Relaxed point defects in LiNbO3 (R-3)

Each is one defect in a periodic cell, named by the atoms that it adds and removes. Nearby atoms may have rearranged, and its site needn't be the most stable one. Unless it was free, the lattice is the bulk crystal's, which may come from another functional.

One interstitial Na atom (Li16NaNb16O48, charge -1), loosely relaxed in r2SCAN:
81
Lattice="-5.209 -9.0223 0 -10.4181 0 0 -5.209 -3.0074 -9.4789" pbc="T T T"
Nb -13.018 -4.486 -9.16
Nb -15.624 -8.999 -9.147
Nb -7.805 -4.493 -9.138
Nb -10.419 -8.985 -9.033
O -14.595 -10.39 -8.351
O -17.334 -9.179 -8.352
O -14.92 -7.383 -8.413
O -6.765 -5.905 -8.404
O -14.769 -4.694 -8.434
O -12.313 -2.901 -8.39
O -7.107 -2.913 -8.352
O -9.372 -10.396 -8.326
O -12.159 -9.19 -8.305
O -9.717 -7.386 -8.299
O -12.012 -5.873 -8.348
O -9.53 -4.673 -8.348
Li -13.038 -7.479 -7.361
Li -7.808 -7.454 -7.351
Li -10.466 -2.999 -7.375
Li -5.167 -2.974 -7.436
Li -15.586 -5.954 -7.128
Li -18.276 -10.517 -6.799
Li -13.061 -10.486 -6.752
Li -10.433 -5.935 -6.652
O -14.075 -3.046 -6.099
O -16.394 -10.602 -5.916
O -11.189 -10.57 -5.883
O -13.95 -8.817 -5.866
O -8.758 -8.785 -5.872
O -16.679 -7.633 -5.851
O -11.484 -7.599 -5.851
O -6.061 -4.358 -5.881
O -8.846 -3.062 -5.87
O -13.798 -6.062 -5.799
O -8.499 -6.046 -5.792
O -11.316 -4.256 -5.82
Nb -15.659 -9.089 -5.076
Nb -10.479 -9.044 -5.072
Nb -7.784 -4.373 -5.009
Nb -13.203 -4.401 -4.927
Na -5.279 -6.061 -4.709
Nb -10.508 -3.088 -4.457
Nb -4.992 -3.016 -4.526
Nb -13.009 -7.486 -4.383
Nb -7.903 -7.498 -4.398
O -9.787 -1.429 -3.663
O -4.465 -1.398 -3.655
O -12.026 -8.945 -3.617
O -6.829 -8.9 -3.63
O -14.75 -7.702 -3.59
O -9.595 -7.697 -3.579
O -12.28 -5.973 -3.572
O -7.135 -5.961 -3.563
O -9.42 -4.386 -3.594
O -6.916 -3.263 -3.625
O -12.211 -3.173 -3.558
O -4.262 -4.573 -3.461
Li -7.785 -1.615 -2.818
Li -10.431 -5.983 -2.706
Li -2.6 -1.451 -2.705
Li -5.14 -5.965 -2.326
Li -15.616 -9.003 -2.113
Li -10.428 -8.99 -2.075
Li -7.72 -4.496 -2.088
Li -13.073 -4.505 -2.029
O -11.118 -4.593 -1.153
O -8.675 -2.784 -1.178
O -11.457 -1.575 -1.154
O -13.733 -9.058 -1.118
O -8.499 -9.08 -1.104
O -11.293 -7.307 -1.105
O -6.06 -7.294 -1.051
O -8.823 -6.102 -1.114
O -3.492 -2.802 -1.103
O -6.231 -1.59 -1.113
O -14.054 -6.061 -1.041
O -5.919 -4.592 -1.03
Nb -10.41 -2.984 -0.44
Nb -13.023 -7.491 -0.323
Nb -7.805 -7.489 -0.315
Nb -5.206 -2.978 -0.308

One interstitial Na atom (Li16NaNb16O48, atomic moments summing to 0.9 μB), loosely relaxed in r2SCAN:
81
Lattice="-5.209 -9.0223 0 -10.4181 0 0 -5.209 -3.0074 -9.4789" pbc="T T T"
Nb -13.023 -4.486 -9.157
Nb -15.624 -8.995 -9.149
Nb -7.807 -4.489 -9.146
Nb -10.42 -8.99 -9.039
O -14.597 -10.385 -8.35
O -14.926 -7.381 -8.409
O -6.768 -5.902 -8.406
O -14.771 -4.684 -8.422
O -9.528 -4.674 -8.351
O -12.334 -2.9 -8.359
O -9.379 -10.396 -8.308
O -17.333 -9.179 -8.346
O -12.157 -9.191 -8.304
O -9.727 -7.387 -8.3
O -12.012 -5.872 -8.345
O -7.115 -2.911 -8.349
Li -13.04 -7.489 -7.397
Li -7.805 -7.474 -7.388
Li -10.458 -2.99 -7.408
Li -5.183 -2.987 -7.43
Li -15.604 -5.951 -7.142
Li -18.277 -10.535 -6.79
Li -13.051 -10.488 -6.771
Li -10.424 -5.974 -6.721
O -14.103 -3.095 -5.976
O -16.384 -10.616 -5.884
O -13.943 -8.822 -5.858
O -8.737 -8.8 -5.858
O -11.485 -7.61 -5.854
O -6.092 -4.349 -5.866
O -8.864 -3.071 -5.872
O -11.175 -10.584 -5.846
O -16.677 -7.628 -5.849
O -13.783 -6.073 -5.826
O -8.517 -6.064 -5.816
O -11.296 -4.307 -5.819
Nb -15.659 -9.07 -5.081
Nb -10.462 -9.022 -5.071
Nb -7.828 -4.426 -5.054
Nb -13.084 -4.453 -5.026
Na -5.257 -6.04 -4.723
Nb -13.008 -7.518 -4.381
Nb -7.886 -7.515 -4.389
Nb -10.47 -3.041 -4.419
Nb -5.115 -2.982 -4.435
O -12.016 -8.943 -3.605
O -6.819 -8.904 -3.622
O -14.758 -7.699 -3.606
O -9.592 -7.698 -3.59
O -12.298 -5.965 -3.602
O -7.135 -5.948 -3.594
O -4.228 -4.498 -3.551
O -9.4 -4.38 -3.597
O -12.196 -3.186 -3.598
O -6.925 -3.226 -3.634
O -9.765 -1.418 -3.643
O -4.485 -1.393 -3.626
Li -7.797 -1.578 -2.75
Li -10.439 -5.987 -2.692
Li -2.592 -1.46 -2.685
Li -5.142 -5.94 -2.326
Li -15.614 -8.984 -2.075
Li -7.746 -4.497 -2.074
Li -10.428 -8.982 -2.042
Li -13.052 -4.497 -2.028
O -11.113 -4.589 -1.161
O -8.68 -2.779 -1.173
O -11.46 -1.577 -1.162
O -13.724 -9.056 -1.116
O -8.498 -9.075 -1.11
O -11.299 -7.306 -1.105
O -6.064 -7.286 -1.058
O -14.054 -6.066 -1.05
O -8.828 -6.104 -1.117
O -5.91 -4.588 -1.052
O -3.497 -2.797 -1.115
O -6.235 -1.588 -1.111
Nb -10.416 -2.982 -0.434
Nb -13.022 -7.487 -0.312
Nb -7.808 -7.488 -0.315
Nb -5.207 -2.976 -0.309

One interstitial Na atom (Li38NaNb38O114, charge +1), loosely relaxed in r2SCAN:
191
Lattice="-5.209 12.0298 -4.7394 7.8136 10.526 4.7394 13.0226 -1.5037 -4.7394" pbc="T T T"
O 8.689 8.83 -8.364
O 5.907 10.615 -8.354
O 8.845 12.142 -8.377
Li 7.821 10.528 -7.439
Li 7.808 7.52 -6.793
Li 5.205 12.036 -6.796
Li 10.415 12.028 -6.799
O 9.503 4.708 -5.907
O 6.775 5.909 -5.87
O 11.978 5.914 -5.941
O 4.514 7.439 -5.865
O 9.715 7.44 -5.878
O 1.718 9.205 -5.868
O 6.941 9.218 -5.858
O 12.145 9.215 -5.869
O 4.179 10.418 -5.87
O 9.393 10.417 -5.858
O 7.11 11.941 -5.876
O 1.915 11.95 -5.876
O 12.32 11.951 -5.868
O 4.343 13.735 -5.844
O 9.536 13.727 -5.845
O 11.976 14.938 -5.846
O 6.815 14.954 -5.79
O 9.68 16.474 -5.79
Nb 13.023 4.51 -5.21
Nb 7.801 4.508 -5.092
Nb -0.004 9.023 -5.076
Nb 5.208 9.023 -5.082
Nb 10.426 9.018 -5.082
Nb 2.599 13.529 -5.08
Nb 7.821 13.491 -5.063
Nb 13.026 13.531 -5.081
Nb 10.449 18.074 -5.064
Li 7.807 16.558 -4.641
Nb 13.033 1.493 -4.453
Nb 10.405 6.008 -4.452
Nb 5.21 6.016 -4.406
Nb -2.608 10.524 -4.406
Nb 2.603 10.525 -4.413
Nb 7.815 10.504 -4.405
Nb 13.024 10.529 -4.412
Nb 5.197 15.012 -4.379
Nb 10.442 15.04 -4.38
Nb 13.039 19.56 -4.404
O 13.791 3.088 -3.76
O 11.407 4.555 -3.76
O 13.868 5.882 -3.758
O 8.847 0.117 -3.62
O 11.315 1.327 -3.639
O 8.499 3.09 -3.627
O 6.234 4.617 -3.623
O 3.49 5.821 -3.621
O 8.698 5.815 -3.637
O 0.696 7.614 -3.601
O 5.907 7.605 -3.624
O 11.12 7.58 -3.639
O -1.58 9.133 -3.622
O 3.635 9.13 -3.63
O 8.843 9.124 -3.614
O 14.053 9.137 -3.628
O 0.876 10.339 -3.633
O 6.094 10.333 -3.62
O 11.303 10.323 -3.621
O -1.908 12.11 -3.624
O 3.299 12.111 -3.626
O 8.507 12.12 -3.624
O 13.716 12.122 -3.631
O 1.035 13.637 -3.63
O 6.23 13.619 -3.603
O 11.437 13.628 -3.604
O -1.72 14.837 -3.628
O 13.903 14.846 -3.626
O 3.476 14.858 -3.604
O 8.663 14.946 -3.646
O 6.005 16.6 -3.646
O 11.132 16.631 -3.605
O 16.319 16.627 -3.631
O 8.768 18.076 -3.645
O 14.047 18.155 -3.618
O 11.292 19.352 -3.624
Li 5.211 3.003 -2.701
Li 10.383 2.998 -2.732
Li 15.65 2.987 -2.737
Li -2.619 7.527 -2.718
Li 2.618 7.523 -2.718
Li 7.811 7.509 -2.7
Li 13.021 7.545 -2.732
Li 0 12.033 -2.701
Li 5.204 12.018 -2.689
Li 10.414 12.016 -2.693
Li 15.621 12.027 -2.701
Li 2.592 16.549 -2.692
Li 13.032 16.542 -2.689
Li 10.43 21.056 -2.691
Li 7.815 16.532 -2.366
Na 13.019 4.503 -2.262
Li 5.209 -0.003 -2.051
Li 2.614 4.497 -2.061
Li 7.811 4.512 -2.059
Li 0.004 9.036 -2.061
Li 5.212 9.023 -2.054
Li 10.425 9.022 -2.057
Li 15.627 9.021 -2.059
Li 2.604 13.534 -2.051
Li 13.021 13.533 -2.052
Li 18.215 13.53 -2.06
Li -0.006 18.037 -2.057
Li 7.803 13.542 -2.018
Li 5.222 18.043 -2.021
Li 10.414 18.031 -2.019
O 1.586 2.866 -1.169
O -0.695 4.406 -1.202
O 1.738 6.216 -1.202
O 1.928 8.961 -1.167
O 4.339 1.689 -1.129
O 6.792 2.9 -1.129
O 4.512 4.42 -1.129
O 9.721 4.424 -1.105
O 6.929 6.201 -1.118
O 17.357 6.202 -1.136
O 4.189 7.413 -1.139
O 9.391 7.42 -1.138
O 14.596 7.412 -1.105
O 7.117 8.925 -1.119
O 12.327 8.918 -1.106
O 17.533 8.941 -1.118
O 4.333 10.722 -1.13
O 9.536 10.718 -1.13
O 14.743 10.709 -1.129
O 1.573 11.934 -1.131
O 6.787 11.915 -1.126
O 11.995 11.913 -1.14
O 17.198 11.925 -1.129
O 14.922 13.441 -1.13
O 4.517 13.45 -1.129
O 9.717 13.457 -1.128
O 1.713 15.231 -1.137
O 6.95 15.223 -1.087
O 12.136 15.231 -1.128
O 4.188 16.43 -1.129
O 9.383 16.449 -1.089
O 7.105 17.943 -1.089
O 1.908 17.958 -1.13
O 4.321 19.737 -1.126
O 6.784 20.936 -1.13
O 12.15 6.157 -1.047
Nb 2.612 1.493 -0.353
Nb 2.606 10.536 -0.353
Nb 5.2 6.008 -0.343
Nb 10.376 6.027 -0.325
Nb 7.813 10.523 -0.343
Nb 13.02 10.533 -0.342
Nb 18.23 10.535 -0.343
Nb 5.206 15.031 -0.334
Nb 10.422 15.038 -0.335
Nb 2.601 19.547 -0.343
Nb 5.209 3.002 0.328
Nb 2.605 7.53 0.289
Nb 7.792 7.526 0.335
Nb 5.208 12.024 0.333
Nb 10.417 12.028 0.325
Nb 15.622 12.029 0.328
Nb 2.602 16.54 0.326
Nb 13.007 7.542 0.361
Nb 7.812 16.539 0.396
O 5.891 4.595 1.118
O 3.61 6.126 1.101
O 8.847 6.118 1.114
O 6.083 7.325 1.125
O 11.282 7.342 1.133
O 3.29 9.105 1.103
O 8.506 9.101 1.12
O 13.733 9.108 1.136
O 6.237 10.627 1.116
O 11.443 10.634 1.113
O 3.484 11.838 1.116
O 8.693 11.833 1.108
O 13.895 11.832 1.108
O 5.898 13.611 1.119
O 11.12 13.616 1.106
O 3.627 15.138 1.107
O 8.851 15.136 1.14
O 6.077 16.342 1.14
Li 5.201 9.027 2.04
Li 10.409 9.03 2.05
Li 7.81 13.516 2.02
Li 7.812 10.52 2.685
O 6.775 8.92 3.621
O 9.724 10.43 3.608
O 6.929 12.21 3.6

One interstitial Na atom (Li16NaNb16O48, charge +1), loosely relaxed in HSE06:
81
Lattice="-5.209 -9.0223 0 -10.4181 0 0 -5.209 -3.0074 -9.4789" pbc="T T T"
Li -13.031 -7.499 -9.414
Nb -15.646 -9.036 -9.164
Nb -10.404 -9.034 -9.164
Nb -13.021 -4.495 -9.162
Nb -7.813 -4.517 -9.21
O -14.61 -10.415 -8.397
O -9.393 -10.427 -8.395
O -17.357 -9.213 -8.394
O -12.174 -9.125 -8.436
O -14.84 -7.457 -8.438
O -9.726 -7.448 -8.4
O -12.057 -5.98 -8.435
O -6.766 -5.89 -8.421
O -14.736 -4.701 -8.402
O -9.525 -4.732 -8.418
O -12.327 -2.921 -8.392
O -7.146 -2.922 -8.422
Li -7.835 -7.528 -7.481
Li -10.413 -2.984 -7.477
Li -5.193 -3.035 -7.48
Li -13.021 -7.53 -7.132
Li -18.232 -10.526 -6.802
Li -13.035 -10.504 -6.789
Li -15.599 -6.025 -6.795
Li -10.43 -6.042 -6.789
O -8.482 -6.123 -5.981
O -6.085 -4.291 -5.983
O -8.871 -3.131 -5.981
O -16.303 -10.612 -5.902
O -11.09 -10.561 -5.927
O -8.709 -8.823 -5.903
O -16.619 -7.68 -5.931
O -11.359 -4.331 -5.93
O -14.056 -3.138 -5.902
O -13.883 -8.833 -5.832
O -11.459 -7.613 -5.834
O -13.726 -6.126 -5.833
Nb -7.812 -4.514 -5.253
Nb -15.621 -9.039 -5.093
Nb -10.414 -9.012 -5.093
Nb -13.038 -4.518 -5.094
Nb -7.799 -7.529 -4.504
Nb -10.429 -3.027 -4.502
Nb -5.213 -2.999 -4.501
Nb -13.024 -7.526 -4.367
O -7.053 -5.935 -3.822
O -9.42 -4.466 -3.818
O -6.965 -3.154 -3.817
O -6.776 -8.901 -3.684
O -9.488 -7.698 -3.668
O -4.22 -4.377 -3.668
O -12.13 -3.224 -3.683
O -9.735 -1.477 -3.668
O -4.537 -1.425 -3.684
O -11.966 -8.897 -3.614
O -14.741 -7.755 -3.612
O -12.363 -5.923 -3.616
Li -10.455 -6.016 -2.78
Li -5.197 -6.041 -2.784
Li -7.811 -1.493 -2.774
Li -2.603 -1.51 -2.79
Na -7.813 -4.527 -2.303
Li -15.632 -9.009 -2.088
Li -10.425 -9.032 -2.089
Li -13.015 -4.513 -2.09
O -8.51 -9.112 -1.16
O -3.484 -2.819 -1.162
O -11.446 -1.61 -1.164
O -13.693 -9.117 -1.125
O -11.308 -7.306 -1.129
O -6.115 -7.316 -1.132
O -14.071 -6.141 -1.131
O -8.826 -6.107 -1.083
O -11.094 -4.585 -1.131
O -5.933 -4.588 -1.081
O -8.684 -2.856 -1.078
O -6.235 -1.633 -1.128
Nb -7.821 -7.551 -0.358
Nb -13.025 -7.515 -0.353
Nb -10.443 -2.989 -0.361
Nb -5.181 -2.997 -0.358

One interstitial Na atom (Li16NaNb16O48, charge -1), loosely relaxed in HSE06:
81
Lattice="-5.209 -9.0223 0 -10.4181 0 0 -5.209 -3.0074 -9.4789" pbc="T T T"
Nb -15.625 -8.997 -9.157
Nb -13.018 -4.482 -9.172
Nb -7.806 -4.487 -9.152
Nb -10.42 -8.983 -9.046
O -14.594 -10.373 -8.363
O -17.324 -9.19 -8.361
O -14.935 -7.389 -8.417
O -12.011 -5.854 -8.357
O -6.764 -5.885 -8.412
O -14.756 -4.699 -8.44
O -9.517 -4.682 -8.361
O -12.323 -2.905 -8.402
O -7.118 -2.918 -8.36
O -9.369 -10.38 -8.335
O -12.147 -9.199 -8.315
O -9.732 -7.392 -8.308
Li -13.039 -7.478 -7.366
Li -7.807 -7.456 -7.36
Li -10.465 -2.999 -7.386
Li -5.159 -2.972 -7.441
Li -15.583 -5.951 -7.12
Li -18.273 -10.521 -6.787
Li -13.06 -10.486 -6.742
Li -10.432 -5.932 -6.64
O -14.074 -3.055 -6.084
O -16.375 -10.602 -5.903
O -11.173 -10.557 -5.881
O -13.963 -8.814 -5.858
O -8.768 -8.777 -5.856
O -6.071 -4.352 -5.879
O -8.841 -3.084 -5.854
O -16.682 -7.655 -5.839
O -11.488 -7.613 -5.841
O -13.784 -6.059 -5.784
O -8.482 -6.046 -5.782
O -11.321 -4.241 -5.817
Nb -15.653 -9.093 -5.06
Nb -10.479 -9.045 -5.061
Nb -7.778 -4.379 -4.998
Nb -13.209 -4.405 -4.905
Na -5.281 -6.069 -4.701
Nb -10.514 -3.093 -4.468
Nb -4.999 -3.019 -4.546
Nb -13.004 -7.484 -4.396
Nb -7.901 -7.495 -4.408
O -9.805 -1.438 -3.673
O -4.474 -1.411 -3.676
O -12.016 -8.932 -3.63
O -6.824 -8.879 -3.635
O -14.732 -7.721 -3.6
O -9.579 -7.706 -3.587
O -12.289 -5.985 -3.575
O -7.156 -5.96 -3.57
O -9.427 -4.37 -3.613
O -6.921 -3.274 -3.639
O -12.206 -3.176 -3.569
O -4.261 -4.561 -3.467
Li -7.787 -1.614 -2.829
Li -10.431 -5.987 -2.716
Li -2.601 -1.444 -2.718
Li -5.143 -5.953 -2.33
Li -15.614 -9.002 -2.101
Li -10.426 -8.994 -2.072
Li -7.728 -4.492 -2.083
Li -13.076 -4.507 -2.02
O -8.689 -2.772 -1.166
O -13.718 -9.051 -1.111
O -8.487 -9.071 -1.099
O -11.306 -7.299 -1.097
O -8.827 -6.12 -1.104
O -11.103 -4.585 -1.143
O -3.507 -2.788 -1.096
O -11.46 -1.593 -1.147
O -6.232 -1.607 -1.105
O -6.075 -7.28 -1.047
O -14.058 -6.077 -1.035
O -5.91 -4.582 -1.018
Nb -10.409 -2.983 -0.421
Nb -13.022 -7.493 -0.315
Nb -7.805 -7.49 -0.305
Nb -5.207 -2.977 -0.295

One interstitial Na atom (Li16NaNb16O48, atomic moments summing to 0.9 μB), relaxed in HSE06:
81
Lattice="-5.209 -9.0223 0 -10.4181 0 0 -5.209 -3.0074 -9.4789" pbc="T T T"
Li -13.037 -7.531 -9.427
Nb -7.844 -4.411 -9.26
Nb -15.584 -9.049 -9.182
Nb -10.411 -9.026 -9.154
Nb -13.039 -4.513 -9.17
O -9.552 -4.697 -8.451
O -14.607 -10.45 -8.37
O -9.383 -10.413 -8.385
O -17.332 -9.22 -8.422
O -12.159 -9.077 -8.413
O -14.845 -7.464 -8.418
O -9.713 -7.436 -8.397
O -12.065 -5.98 -8.426
O -6.739 -5.884 -8.439
O -14.74 -4.679 -8.383
O -12.324 -2.929 -8.406
O -7.088 -2.869 -8.304
Li -7.796 -7.483 -7.546
Li -10.418 -3.01 -7.505
Li -5.215 -3.019 -7.493
Li -13.02 -7.521 -7.155
Li -18.23 -10.524 -6.833
Li -13.012 -10.535 -6.821
Li -15.633 -6.003 -6.849
Li -10.424 -6.03 -6.842
O -8.482 -6.121 -5.991
O -6.083 -4.296 -5.968
O -8.878 -3.133 -5.977
O -16.314 -10.609 -5.896
O -11.089 -10.562 -5.918
O -8.708 -8.826 -5.901
O -16.621 -7.677 -5.934
O -11.362 -4.33 -5.93
O -14.053 -3.131 -5.893
O -13.885 -8.832 -5.835
O -11.46 -7.614 -5.832
O -13.725 -6.122 -5.836
Nb -7.816 -4.517 -5.259
Nb -15.621 -9.037 -5.098
Nb -10.411 -9.012 -5.092
Nb -13.041 -4.516 -5.092
Nb -7.799 -7.525 -4.506
Nb -10.431 -3.026 -4.499
Nb -5.221 -3 -4.496
Nb -13.024 -7.524 -4.373
O -7.06 -5.933 -3.82
O -9.427 -4.471 -3.823
O -6.972 -3.154 -3.812
O -6.777 -8.897 -3.69
O -9.494 -7.687 -3.685
O -4.228 -4.383 -3.674
O -12.133 -3.221 -3.684
O -9.729 -1.478 -3.674
O -4.537 -1.427 -3.686
O -11.97 -8.896 -3.618
O -14.743 -7.751 -3.62
O -12.367 -5.924 -3.617
Li -2.625 -1.505 -2.758
Li -10.44 -6.038 -2.732
Li -5.189 -6.044 -2.734
Li -7.812 -1.483 -2.736
Na -7.841 -4.528 -2.288
Li -15.62 -9.001 -2.063
Li -10.437 -9.048 -2.07
Li -13.003 -4.536 -2.059
O -8.558 -9.129 -1.251
O -11.301 -7.318 -1.153
O -11.084 -4.584 -1.151
O -3.492 -2.89 -1.178
O -6.241 -1.655 -1.152
O -11.455 -1.577 -1.182
O -13.693 -9.11 -1.136
O -6.094 -7.343 -1.106
O -14.064 -6.145 -1.136
O -5.944 -4.602 -1.081
O -8.708 -2.847 -1.055
O -8.82 -6.118 -1.043
Nb -13.007 -7.514 -0.354
Nb -5.164 -3.004 -0.373
Nb -7.784 -7.638 -0.298
Nb -10.511 -2.983 -0.337
